Relaxed structures from a DFT study of randomly placed interstitial H atoms in RhAl (Pm-3m); 2.8 per 100 lattice sites

They can include metastable forms, forms that only their symmetry keeps from distorting, and reference structures, such as a clean host or a free molecule. Many lattices were held, and may come from another functional. Learned potentials proposed many of the starting structures, and made any amorphous part.

A periodic cell (106 Al, 6 H and 106 Rh atoms), relaxed in PBEsol with the lattice free:
218
Lattice="-0.0027 -11.8869 6.0016 2.9831 -5.952 -12.0215 14.8579 2.9713 2.9932" pbc="T T T"
Al 4.476 -7.45 -10.537
Rh 2.986 -5.932 -9.149
Rh 2.968 -8.905 -9.015
Rh 5.957 -8.92 -9.026
Rh 11.911 -6.113 -9.03
Rh 8.946 -5.959 -9.021
Rh 5.951 -5.936 -9.014
H 11.904 -4.468 -9.046
Al 16.357 -4.458 -7.55
Al 4.469 -13.38 -7.527
Al 4.464 -10.4 -7.53
Al 7.439 -10.406 -7.536
Al 4.491 -7.454 -7.52
Al 10.401 -7.461 -7.512
Al 13.369 -7.494 -7.512
Al 7.44 -7.432 -7.523
H 14.858 -5.973 -7.528
H 2.978 -5.931 -7.498
Al 4.502 -4.46 -7.489
Al 7.465 -4.478 -7.505
Al 10.396 -4.471 -7.495
Al 13.38 -4.444 -7.498
Rh 5.956 -11.886 -6.082
Rh 2.977 -14.858 -6.016
Rh 5.964 -14.863 -6.017
Rh 2.976 -11.885 -6.027
Rh 8.932 -11.885 -6.04
Rh 11.898 -11.888 -6.033
Rh 2.985 -8.905 -6.008
Rh 5.958 -8.92 -6.022
Rh 8.924 -8.921 -6.024
Rh 11.888 -8.93 -6.019
Rh 14.871 -8.915 -6.024
Rh 5.947 -5.952 -6.004
Rh 8.922 -5.957 -6.009
Rh 11.905 -5.949 -6.03
Rh 2.983 -2.999 -6.015
Rh 5.955 -2.961 -6.014
Rh 8.929 -2.982 -6
Rh 11.889 -2.973 -6.028
Rh 14.874 -2.989 -6.011
Rh 14.863 -5.955 -5.868
Rh 2.978 -5.951 -5.844
Al 4.486 -16.363 -4.566
Al 4.457 -13.366 -4.572
Al 7.481 -13.374 -4.561
Al 7.47 -16.365 -4.529
Al 13.393 -13.352 -4.546
Al 10.403 -13.349 -4.539
Al 4.456 -10.396 -4.539
Al 7.448 -10.396 -4.544
Al 10.405 -10.4 -4.521
Al 13.373 -10.394 -4.526
Al 16.353 -10.404 -4.529
Al 4.482 -7.45 -4.482
Al 7.435 -7.439 -4.512
Al 10.409 -7.432 -4.52
Al 13.362 -7.446 -4.497
Al 16.367 -7.441 -4.5
Al 7.434 -4.465 -4.51
Al 10.413 -4.468 -4.515
Al 16.342 -4.469 -4.486
Al 1.474 -4.448 -4.478
Al 4.482 -4.449 -4.48
Al 13.363 -4.449 -4.493
Al 10.401 -1.49 -4.514
Al 13.369 -1.492 -4.52
Al 16.296 -1.478 -4.501
Rh 5.953 -11.906 -3.171
Rh 2.823 -14.883 -3.022
H 4.472 -14.865 -3.046
Rh 8.995 -14.869 -3.021
Rh 14.844 -14.879 -3.031
Rh 6.12 -14.848 -3.02
Rh 11.91 -14.709 -3.026
Rh 2.992 -11.907 -3.021
Rh 8.911 -11.882 -3.021
Rh 14.854 -11.883 -3.034
Rh 11.887 -11.836 -3.025
Rh 2.977 -8.922 -3.006
Rh 5.953 -8.94 -3.008
Rh 8.921 -8.913 -3.019
Rh 11.883 -8.901 -3.017
Rh 14.861 -8.918 -3.036
Rh 2.978 -5.95 -2.951
Rh 5.955 -5.955 -3.003
Rh 8.918 -5.95 -3.014
Rh 11.886 -5.945 -3.012
Rh 14.859 -5.948 -2.962
Rh 2.976 -2.981 -2.993
Rh 5.952 -2.981 -2.996
Rh 8.921 -2.983 -3.008
Rh 11.889 -2.974 -3.015
Rh 14.869 -2.971 -3.002
Al 16.305 -13.385 -1.56
Al 4.439 -13.38 -1.486
Al 7.489 -13.388 -1.497
Al 13.383 -13.353 -1.506
Al 10.394 -13.349 -1.506
H 5.961 -11.896 -1.51
Al 1.507 -10.396 -1.532
Al 4.441 -10.391 -1.509
Al 7.456 -10.384 -1.509
Al 10.397 -10.4 -1.515
Al 13.362 -10.394 -1.526
Al 16.326 -10.393 -1.542
Al 1.491 -7.435 -1.497
Al 4.466 -7.438 -1.5
Al 7.43 -7.44 -1.508
Al 10.4 -7.43 -1.515
Al 13.372 -7.432 -1.516
Al 16.351 -7.433 -1.519
Al 1.486 -4.464 -1.494
Al 4.462 -4.471 -1.496
Al 7.431 -4.471 -1.509
Al 10.402 -4.467 -1.516
Al 13.376 -4.464 -1.51
Al 16.335 -4.476 -1.481
Al 1.497 -1.504 -1.481
Al 4.461 -1.495 -1.499
Al 7.434 -1.494 -1.501
Al 10.401 -1.493 -1.519
Al 13.378 -1.488 -1.522
Rh 14.859 -8.915 -0.067
Rh 11.888 -0.011 -0.072
Rh 2.971 -11.89 0
Rh 8.9 -11.884 -0.002
Rh 11.863 -11.887 -0.019
Rh 14.807 -11.887 -0.025
Rh 2.976 -8.914 -0.003
Rh 5.946 -8.934 -0.003
Rh 8.919 -8.915 -0.007
Rh 11.878 -8.914 -0.021
Rh 5.947 -5.957 -0.006
Rh 8.916 -5.952 -0.014
Rh 2.973 -5.948 0.012
Rh 11.885 -5.944 -0.016
Rh 14.859 -5.946 0.004
Rh 2.975 -2.98 0.001
Rh 5.942 -2.983 -0.004
Rh 8.913 -2.99 -0.019
Rh 11.891 -2.985 -0.022
Rh 14.857 -2.975 -0.005
Rh 2.983 -0.007 -0.003
Rh 5.945 -0.01 0.01
Rh 8.914 -0.005 -0.002
Rh 14.862 0.011 -0.014
Rh 5.942 -11.889 0.15
Al 10.399 -1.533 1.448
Al 10.415 1.498 1.433
Al 1.515 -13.402 1.494
Al 4.447 -13.392 1.523
Al 7.443 -13.388 1.523
Al 1.512 -10.376 1.498
Al 4.446 -10.395 1.526
Al 7.441 -10.391 1.525
Al 10.398 -10.401 1.491
Al 13.349 -10.413 1.456
Al 16.343 -10.405 1.47
Al 1.484 -7.432 1.499
Al 4.46 -7.433 1.496
Al 7.43 -7.437 1.493
Al 10.402 -7.432 1.49
Al 13.356 -7.418 1.462
Al 1.481 -4.456 1.501
Al 4.459 -4.466 1.495
Al 7.428 -4.474 1.489
Al 10.399 -4.469 1.486
Al 13.373 -4.463 1.49
Al 4.459 -1.489 1.502
Al 7.419 -1.519 1.48
Al 13.382 -1.502 1.464
Al 13.365 1.483 1.484
Rh 14.859 -8.913 2.832
Rh 11.868 -0.011 2.835
Rh 2.957 -11.891 3.004
Rh 8.919 -11.893 3
Rh 11.881 -11.895 2.965
Rh 14.85 -11.87 2.987
Rh 2.976 -8.909 3.005
Rh 5.945 -8.913 3.002
Rh 8.92 -8.917 2.997
Rh 11.896 -8.914 2.982
Rh 8.916 -5.966 2.99
Rh 14.86 -5.957 2.992
Rh 0.002 -5.945 3.001
Rh 2.969 -5.941 2.981
Rh 5.945 -5.948 2.991
Rh 11.883 -5.937 2.985
Rh 5.939 -2.978 2.996
Rh 8.909 -3.034 2.988
Rh 11.89 -2.971 2.988
Rh 14.862 -2.983 2.989
Rh 14.842 -0.013 2.991
Rh 5.941 -11.892 3.055
Al 1.5 -10.383 4.519
Al 4.459 -10.404 4.503
Al 7.435 -10.406 4.5
Al 10.4 -10.401 4.484
Al 13.345 -10.424 4.478
H 14.863 -8.917 4.475
Al 4.458 -7.422 4.488
Al 7.433 -7.428 4.491
Al 10.403 -7.429 4.489
Al 13.348 -7.4 4.485
Al 7.428 -4.463 4.489
Al 10.401 -4.46 4.49
Al 13.374 -4.457 4.49
Al 13.393 -1.51 4.494
Rh 5.951 -8.913 5.985
Rh 8.917 -8.909 6.001
Rh 11.902 -8.904 5.973
Rh 14.855 -5.953 5.991
Rh 11.882 -5.928 5.992
Rh 14.862 -8.911 6.117
Al 7.415 -10.405 7.471
Al 13.353 -7.416 7.51
Rh 14.852 -8.915 8.983

A periodic cell (106 Al, 6 H and 106 Rh atoms), relaxed in PBEsol with the lattice free:
218
Lattice="-2.998 11.916 5.963 2.9937 -5.9616 11.9313 14.9343 2.9646 0.0006" pbc="T T T"
Rh 0.007 0.006 0.065
Al 1.499 1.489 1.506
Al 4.48 1.481 1.499
Al 7.466 1.481 1.494
Al 10.436 1.493 1.471
Al 7.459 4.466 1.498
Al 10.45 4.469 1.501
Al 13.442 4.46 1.51
Rh 2.992 -0.005 2.985
Rh 5.982 -0.008 2.977
Rh 0.001 2.98 2.988
Rh 2.986 2.973 2.987
Rh 5.97 2.965 2.986
Rh 8.953 2.977 2.979
Rh 11.945 2.957 2.988
Rh 14.94 2.969 3.003
Rh 2.986 5.949 2.984
Rh 5.968 5.929 2.988
Rh 8.955 5.948 2.989
Rh 11.948 5.948 2.984
Rh 0.002 5.954 2.979
Al 1.496 -1.493 4.472
Al 4.485 -1.493 4.467
H 11.958 -0.007 4.48
Al 1.498 1.488 4.476
Al 4.484 1.482 4.472
Al 7.465 1.481 4.47
Al 10.427 1.506 4.473
Al 13.463 1.5 4.478
Al 1.494 4.461 4.475
Al 4.478 4.456 4.476
Al 7.46 4.458 4.474
Al 10.452 4.458 4.473
Al 13.437 4.454 4.477
Al -1.471 7.43 4.484
Al 1.499 7.439 4.471
Al 4.474 7.427 4.474
Al 7.463 7.425 4.475
Al 10.452 7.43 4.471
Al 13.441 7.428 4.472
Al 7.453 10.373 4.492
Al 10.449 10.384 4.492
Rh 0.002 5.948 5.946
Rh 8.951 11.895 5.909
Rh 2.994 -0.005 5.958
Rh 5.975 -0.006 5.961
Rh 8.96 -0.002 5.956
Rh 14.928 -0.006 5.972
Rh 0 2.973 5.962
Rh 2.988 2.97 5.964
Rh 5.971 2.97 5.964
Rh 8.947 2.979 5.965
Rh 11.941 2.966 5.963
Rh 14.945 2.973 5.969
Rh 2.985 5.946 5.962
Rh 5.969 5.943 5.967
Rh 8.957 5.945 5.965
Rh 11.945 5.94 5.964
Rh -0.001 8.924 5.974
Rh 2.983 8.919 5.974
Rh 5.964 8.909 5.972
Rh 8.955 8.909 5.968
Rh 11.949 8.91 5.962
Rh -0.001 11.915 5.965
Rh 2.972 11.905 5.96
Rh 5.958 11.906 5.956
Rh 11.942 11.892 5.956
Rh 11.949 0 6.132
Al 1.526 -1.48 7.442
Al 1.493 4.458 7.446
Al -1.5 7.44 7.447
Al 13.442 7.423 7.446
Al 7.443 10.397 7.431
Al 10.459 10.397 7.431
Al 10.458 13.401 7.443
Al 4.487 -1.497 7.453
Al 7.462 -1.495 7.458
Al 10.402 -1.49 7.462
Al 1.499 1.483 7.454
Al 4.482 1.479 7.45
Al 7.454 1.482 7.454
Al 10.411 1.514 7.469
Al 13.455 1.524 7.46
Al 4.479 4.458 7.453
Al 7.459 4.462 7.456
Al 10.448 4.458 7.455
Al 13.439 4.453 7.458
Al 1.491 7.434 7.45
Al 4.474 7.43 7.457
Al 7.463 7.431 7.46
Al 10.449 7.429 7.455
Al -1.501 10.423 7.464
Al 1.488 10.422 7.456
Al 4.474 10.418 7.453
Rh 8.944 11.902 8.793
Rh 3.042 -2.993 8.948
Rh 2.991 -0.004 8.946
Rh 5.956 -0.008 8.946
H 13.436 -0.004 8.949
Rh 0.004 2.967 8.94
Rh 2.991 2.969 8.939
Rh 5.966 2.972 8.944
Rh -0.003 5.95 8.889
Rh 2.987 5.948 8.94
Rh 5.972 5.949 8.948
Rh 11.937 5.943 8.943
Rh 8.954 5.951 8.948
Rh -0.008 8.936 8.937
Rh 2.982 8.933 8.94
Rh 5.96 8.922 8.942
Rh 8.955 8.937 8.945
Rh 11.944 8.915 8.934
Rh 5.975 11.907 8.941
Rh 11.928 11.902 8.943
Rh 6 -2.99 8.952
Rh 8.967 -3.002 8.953
Rh 8.9 -0.002 8.953
Rh 15.09 -0.003 8.959
Rh 11.783 0.055 9.013
Rh 8.943 2.981 8.95
Rh 11.944 2.984 8.954
Rh 14.943 2.959 8.952
Al 4.491 -1.498 10.439
Al 7.461 -1.497 10.441
Al 1.496 1.484 10.436
Al 4.483 1.476 10.431
Al 7.451 1.478 10.436
Al 1.507 4.447 10.407
Al 4.477 4.462 10.434
Al 7.458 4.464 10.439
Al 10.446 4.461 10.437
Al 13.442 4.455 10.434
Al 4.472 7.436 10.433
Al 7.463 7.441 10.436
Al 10.443 7.438 10.434
Al 13.429 7.41 10.405
Al 1.504 7.455 10.404
Al 4.472 10.427 10.428
Al 7.434 10.399 10.433
Al 10.47 10.397 10.432
Al 13.422 10.428 10.403
Al 4.481 -4.45 10.478
Al 1.527 -1.477 10.456
Al 10.411 -1.481 10.474
Al 13.459 -1.493 10.486
Al 16.439 -1.501 10.485
Al 10.416 1.505 10.465
Al 13.437 1.505 10.468
Rh -0.002 5.956 11.763
Rh 2.996 -2.974 11.948
Rh 5.98 -2.978 11.946
Rh 8.958 -2.983 11.949
Rh 11.944 -2.983 11.935
Rh 2.998 -0.005 11.933
Rh 5.972 -0.009 11.933
Rh 8.946 -0.006 11.943
Rh 14.94 -0.004 11.936
Rh 2.997 2.96 11.914
Rh 5.973 2.961 11.92
Rh 8.95 2.964 11.925
Rh 11.942 2.967 11.932
Rh 14.943 2.967 11.932
Rh 5.961 5.948 11.931
Rh 11.944 5.937 11.923
Rh 14.931 5.948 11.932
Rh 2.975 5.953 11.93
Rh 8.954 5.951 11.934
Rh -0.006 8.927 11.918
Rh 2.983 8.942 11.913
Rh 5.956 8.933 11.917
Rh 8.951 8.943 11.927
Rh 11.964 8.922 11.908
Rh 14.938 -2.984 11.957
Rh 11.947 -0.004 11.95
Al 4.487 -1.494 13.43
Al 7.467 -1.498 13.432
Al 1.521 1.475 13.409
Al 4.492 1.482 13.427
Al 7.462 1.472 13.426
Al 10.453 1.47 13.428
Al 13.444 1.477 13.429
Al 16.434 1.477 13.43
Al 1.523 4.433 13.383
Al 4.483 4.438 13.396
Al 7.465 4.423 13.396
Al 10.442 4.418 13.395
Al 13.444 4.432 13.397
H 0.017 5.946 13.419
Al 13.411 7.431 13.402
Al 1.501 7.483 13.398
Al 4.471 7.461 13.397
Al 7.453 7.456 13.382
Al 10.454 7.458 13.38
Al 10.487 10.399 13.402
Al 13.438 10.417 13.409
Rh 8.964 2.905 14.915
Rh 3.044 2.978 14.917
Rh 5.988 2.973 14.913
Rh 11.956 2.965 14.914
Rh 14.938 2.973 14.915
Rh 8.953 5.788 14.912
Rh 6.113 5.949 14.916
Rh 11.795 5.943 14.893
H 13.442 5.941 14.92
Rh 15.089 5.941 14.911
Rh 2.822 5.954 14.91
H 4.467 5.957 14.901
H 8.959 7.443 14.9
Rh 11.926 8.923 14.912
Rh 8.95 9.1 14.923
Rh -0.06 5.941 15.07
Al 4.487 4.434 16.43
Al 7.471 4.415 16.43
Al 4.474 7.463 16.43
Al 7.453 7.454 16.442
Al 10.452 7.452 16.432
Al 1.504 4.453 16.456
Al 13.414 7.44 16.452

A periodic cell (106 Al, 6 H and 106 Rh atoms), relaxed in PBEsol with the lattice free:
218
Lattice="0.0009 -5.9876 11.8816 -8.9593 8.9625 5.9306 -11.9652 -8.9788 -2.9701" pbc="T T T"
Al -13.47 -7.493 -1.483
Al -10.495 -7.501 -1.469
Rh -11.97 -8.998 0.009
Rh -14.961 -6.011 -0.011
Rh -11.967 -5.999 0.001
Rh -8.977 -5.988 -0.011
Rh -8.97 -2.992 -0.007
Rh -5.985 -2.991 0.004
Rh -0.002 0.003 0.002
Al -16.497 -4.551 1.441
Al -13.418 -1.468 1.426
Al -13.458 -7.498 1.487
Al -10.474 -7.484 1.49
Al -13.457 -4.538 1.457
Al -10.45 -4.504 1.473
Al -7.478 -4.493 1.482
Al -4.511 -4.504 1.474
Al -10.436 -1.488 1.465
Al -7.476 -1.5 1.48
Al -4.507 -1.485 1.469
Al -1.501 -1.473 1.462
Al -4.489 1.484 1.479
Rh -11.958 -8.979 2.986
Rh -8.962 -8.981 2.971
Rh -14.956 -6.047 2.962
Rh -11.962 -5.982 2.98
Rh -8.965 -5.99 2.962
Rh -5.984 -5.994 2.969
Rh -15.137 -3.188 2.96
Rh -17.988 -3.006 2.96
H -13.473 -3.003 2.95
Rh -11.825 -2.979 2.961
Rh -8.937 -2.997 2.963
Rh -6.015 -2.997 2.967
Rh -3.141 -2.998 2.966
H -14.978 -1.511 2.957
Rh -17.927 -0.002 2.959
Rh -11.949 -0.033 2.96
Rh -8.958 -0.003 2.964
Rh -5.981 -0.004 2.964
Rh -2.991 -0.02 2.964
Rh -14.922 0.141 2.961
Rh -8.937 2.976 2.964
Rh -5.982 2.973 2.957
Al -13.475 -10.503 4.437
Al -10.455 -10.502 4.442
Al -13.48 -7.493 4.428
Al -10.442 -7.481 4.431
Al -10.428 -4.478 4.449
Al -7.478 -4.491 4.45
Al -19.409 -1.498 4.435
Al -7.473 -1.501 4.449
Al -10.445 1.48 4.448
Al -4.484 1.475 4.449
Al -7.479 -7.483 4.455
Al -16.482 -4.552 4.49
Al -13.464 -4.507 4.461
Al -4.514 -4.506 4.466
Al -16.471 -1.503 4.469
Al -13.411 -1.46 4.5
Al -10.432 -1.483 4.462
Al -4.512 -1.492 4.461
Al -1.495 -1.478 4.478
Al -16.451 1.474 4.478
Al -13.406 1.493 4.465
Al -7.467 1.481 4.45
Al -13.43 4.471 4.478
Al -10.434 4.451 4.465
Al -7.474 4.475 4.452
Rh -11.967 -12.023 5.934
Rh -11.97 -9.136 5.935
Rh -14.942 -8.972 5.941
Rh -8.986 -8.978 5.936
H -11.964 -7.489 5.932
Rh -14.935 -6.004 5.95
Rh -8.975 -5.992 5.941
Rh -5.994 -5.986 5.937
Rh -11.947 -5.841 5.946
Rh -17.891 -3.011 5.947
Rh -14.93 -2.998 5.915
Rh -8.957 -2.991 5.943
Rh -5.987 -2.995 5.94
Rh -2.996 -2.999 5.92
Rh -11.942 -2.947 5.932
Rh -17.938 -0.015 5.945
Rh -14.939 -0.007 5.934
Rh -8.955 -0.002 5.944
Rh -5.98 -0.01 5.942
Rh -2.998 -0.023 5.937
Rh -14.945 2.977 5.925
Rh -11.942 2.977 5.943
Rh -8.954 2.971 5.938
Rh -5.98 2.963 5.936
Rh -11.949 5.973 5.936
Rh -11.931 0.018 5.956
Rh -8.972 5.964 5.952
Al -13.481 -10.5 7.439
Al -10.483 -10.492 7.426
Al -16.439 -7.496 7.427
Al -10.44 -7.49 7.448
Al -7.476 -7.49 7.428
Al -4.513 -7.485 7.402
Al -16.429 -4.502 7.423
Al -13.461 -4.467 7.431
Al -10.443 -4.468 7.436
Al -7.474 -4.494 7.424
Al -4.502 -4.468 7.41
Al -1.486 -4.472 7.41
Al -19.405 -1.501 7.435
Al -16.425 -1.512 7.417
Al -13.445 -1.501 7.42
Al -10.453 -1.495 7.425
Al -7.47 -1.498 7.425
Al -4.484 -1.498 7.424
Al -16.437 1.483 7.416
Al -13.446 1.487 7.424
Al -10.449 1.493 7.435
Al -7.466 1.484 7.43
Al -4.477 1.48 7.428
Al -10.454 4.451 7.401
Al -7.445 4.459 7.412
Al -13.478 -7.491 7.451
Rh -12.018 -11.978 8.919
Rh -9.128 -11.977 8.915
Rh -14.96 -8.988 8.92
Rh -11.967 -8.983 8.899
Rh -8.964 -8.999 8.91
Rh -5.968 -8.972 8.908
Rh -17.931 -6.005 8.912
Rh -14.948 -5.991 8.916
Rh -11.955 -5.99 8.893
Rh -8.96 -5.989 8.909
Rh -5.968 -5.987 8.905
Rh -2.996 -5.836 8.909
Rh -17.924 -3.012 8.909
Rh -14.942 -3.001 8.908
Rh -11.949 -2.991 8.906
Rh -8.96 -2.993 8.909
Rh -5.984 -2.994 8.906
Rh -2.999 -2.95 8.906
Rh -14.941 -0.013 8.901
Rh -11.951 -0.004 8.911
Rh -8.959 -0.006 8.91
Rh -5.972 -0.01 8.91
Rh -11.951 2.992 8.91
Rh -8.959 2.99 8.911
Rh -5.97 2.967 8.92
H -10.453 5.968 8.897
Rh -8.807 5.97 8.907
Al -13.467 -10.481 10.4
Al -10.492 -10.468 10.408
Al -7.471 -10.455 10.414
Al -16.441 -7.497 10.398
Al -13.452 -7.495 10.391
Al -10.462 -7.493 10.383
Al -7.471 -7.49 10.384
Al -4.509 -7.486 10.416
Al -19.433 -4.511 10.387
Al -16.44 -4.501 10.391
Al -13.446 -4.497 10.384
Al -10.452 -4.494 10.379
Al -7.468 -4.494 10.387
Al -4.503 -4.467 10.404
Al -1.492 -4.472 10.407
Al -16.438 -1.514 10.388
Al -13.444 -1.505 10.386
Al -10.454 -1.501 10.388
Al -7.466 -1.502 10.392
Al -4.483 -1.497 10.394
Al -13.444 1.484 10.387
Al -10.458 1.487 10.389
Al -7.465 1.481 10.396
Al -10.456 4.447 10.412
Al -7.437 4.459 10.406
Rh -11.938 -5.987 11.849
Rh -14.954 -8.992 11.898
Rh -11.958 -8.988 11.881
Rh -17.949 -6.003 11.864
Rh -14.943 -5.994 11.875
Rh -8.961 -5.992 11.866
Rh -5.987 -5.986 11.876
Rh -3 -5.985 11.862
Rh -17.933 -3.012 11.881
Rh -14.941 -3.005 11.876
Rh -11.94 -3.005 11.86
Rh -8.958 -3.005 11.869
Rh -5.984 -2.997 11.878
Rh -3.012 -2.997 11.886
Rh -14.945 -0.013 11.858
Rh -11.945 -0.01 11.879
Rh -8.956 -0.016 11.87
Rh -5.974 -0.01 11.879
Rh -11.955 2.973 11.888
Rh -8.953 2.973 11.874
Rh -8.955 5.964 11.855
Al -16.483 -7.491 13.336
Al -19.458 -4.526 13.344
Al -16.451 -4.512 13.324
Al -13.404 -4.493 13.336
Al -16.432 -1.488 13.334
Al -13.428 -1.515 13.324
Al -10.433 -1.536 13.346
Al -10.433 1.476 13.336
Al -10.446 -4.507 13.356
Al -7.474 -4.501 13.355
Al -7.472 -1.509 13.359
Al -4.486 -1.507 13.366
Al -7.472 1.477 13.362
Rh -11.888 -3.053 14.843
H -16.434 -3.008 14.835
Rh -14.785 -2.954 14.841
Rh -11.939 -0.167 14.844
Rh -8.97 -0.021 14.847
Rh -5.988 -0.018 14.838
H -11.958 1.479 14.838
Rh -8.979 2.953 14.84
Al -7.476 1.478 16.331
Al -10.434 1.472 16.353
